Relaxed structures from a DFT study of the aqueous equilibrium [Ga(H2O)6]³⁺ + NCS⁻ ⇌ [Ga(NCS)(H2O)5]²⁺ + H2O; ligand, in any protonation state: thiocyanate

They can include metastable forms and fragments. Learned potentials proposed many of the starting structures.

A dissolved species (1 C, 1 Ga, 10 H, 1 N, 5 O and 1 S atoms, charge +2, singlet), relaxed in B3LYP-D4 in a continuum of water:
19
pbc="F F F"
Ga 0.035 0.04 0.047
S -3.959 1.95 -1.529
C -2.594 1.305 -0.987
N -1.586 0.83 -0.585
O 1.197 1.086 -1.233
O 0.393 1.497 1.404
O 1.763 -0.834 0.662
O -0.917 -0.985 1.507
O -0.055 -1.558 -1.202
H 0.791 1.34 -2.082
H 0.342 1.245 2.343
H -1.861 -1.179 1.365
H 1.791 -1.807 0.658
H -0.889 -1.664 -1.692
H 1.213 2.011 1.294
H 2.109 -0.549 1.526
H 0.661 -1.62 -1.86
H -0.502 -1.814 1.806
H 2.069 0.706 -1.441

A dissolved species (1 C, 1 Ga, 10 H, 1 N, 5 O and 1 S atoms, charge +2, singlet), relaxed in B3LYP-D4 in a continuum of water:
19
pbc="F F F"
Ga -0.015 -0.047 0.068
S -2.786 -3.675 -1.049
C -1.858 -2.425 -0.658
N -1.174 -1.503 -0.37
O 1.186 -0.417 -1.517
O -1.034 0.437 1.735
O 1.226 1.491 0.562
O 1.191 -1.202 1.217
O -1.089 1.303 -0.999
H 0.768 -0.816 -2.301
H 1.74 0.318 -1.837
H -0.891 1.33 2.096
H -1.995 0.284 1.726
H 2.158 1.267 0.733
H 1.226 2.263 -0.032
H 1.356 -0.894 2.126
H 2.061 -1.426 0.839
H -0.677 1.621 -1.822
H -1.394 2.093 -0.518

A dissolved species (1 C, 1 Ga, 10 H, 1 N, 5 O and 1 S atoms, charge +2, singlet), relaxed in B3LYP-D4 in a continuum of water:
19
pbc="F F F"
Ga 0.013 0.074 -0.043
S 2.383 3.139 2.615
C 1.57 2.089 1.714
N 0.97 1.315 1.049
O 1.278 0.263 -1.598
O -1.418 -0.203 1.356
O -1 -1.248 -1.222
O -1.139 1.508 -0.889
O 1.078 -1.522 0.624
H 1.284 -0.462 -2.249
H 2.207 0.458 -1.384
H -1.939 -1.024 1.3
H -1.161 -0.093 2.289
H -1.906 -1.003 -1.481
H -1.037 -2.171 -0.915
H -2.072 1.528 -0.612
H -1.136 1.553 -1.862
H 1.352 -2.177 -0.043
H 0.673 -2.025 1.353

A dissolved species (1 C, 1 Ga, 10 H, 1 N, 5 O and 1 S atoms, charge +2, singlet), relaxed in B3LYP-D4 in a continuum of water:
19
pbc="F F F"
Ga 0.044 -0.067 0.023
S -1.023 -1.539 4.356
C -0.663 -1.029 2.878
N -0.397 -0.652 1.787
O -0.082 1.899 0.507
O 2.022 -0.032 0.39
O 0.266 -1.953 -0.683
O 0.536 0.542 -1.86
O -1.886 -0.107 -0.578
H 2.575 0.483 -0.224
H 0.67 2.461 0.243
H -2.57 0.028 0.102
H -0.431 -2.268 -1.285
H 0.245 1.433 -2.122
H -2.13 0.449 -1.339
H 1.117 -2.161 -1.11
H -0.888 2.36 0.214
H 2.298 0.21 1.292
H 0.296 -0.057 -2.59

A dissolved species with 12 outer waters (1 C, 1 Ga, 34 H, 1 N, 17 O and 1 S atoms, charge +2, singlet), relaxed in B3LYP-D4 in a continuum of water:
55
pbc="F F F"
Ga -0.946 0.464 -0.243
S -4.512 3.271 -1.601
C -3.306 2.29 -1.173
N -2.422 1.571 -0.86
O 0.331 1.417 -1.447
O -0.484 1.734 1.249
O 0.714 -0.655 0.377
O -2.072 -0.521 1.117
O -1.324 -0.978 -1.57
H 0.125 1.376 -2.454
H -0.399 1.228 2.113
H -2.199 -1.48 0.896
H 0.558 -1.611 0.653
H -1.612 -1.834 -1.161
H 0.344 2.287 1.123
H 1.192 -0.244 1.117
H -0.638 -1.185 -2.272
H -1.652 -0.468 2.02
H 1.254 1.135 -1.346
O 1.556 -1.374 3.768
H 1.795 -1.739 2.901
H 2.33 -0.853 4.034
O 1.659 3.239 0.905
H 1.95 3.175 -0.019
H 2.427 2.955 1.426
O 0.463 -3.22 0.965
H 0.628 -3.505 1.877
H 1.174 -3.633 0.402
O -2.204 1.686 4.896
H -1.759 2.282 5.518
H -2.413 2.244 4.107
O 1.578 2.697 -5.47
H 2.052 3.35 -4.932
H 2.28 2.173 -5.887
O -0.167 1.196 -3.947
H 0.476 1.702 -4.5
H 0.087 0.251 -4.025
O 2.329 -4.075 -0.772
H 3.155 -4.422 -0.402
H 2.555 -3.184 -1.127
O 0.488 -1.439 -3.445
H 1.325 -1.49 -2.919
H 0.418 -2.271 -3.938
O -2.728 2.992 2.507
H -2.673 3.959 2.505
H -1.98 2.693 1.95
O -0.692 0.106 3.286
H 0.101 -0.397 3.588
H -1.123 0.568 4.045
O -2.046 -2.982 0.054
H -1.179 -3.308 0.403
H -2.657 -3.732 0.017
O 2.516 -1.46 -1.649
H 2.002 -1.045 -0.922
H 3.326 -0.936 -1.74
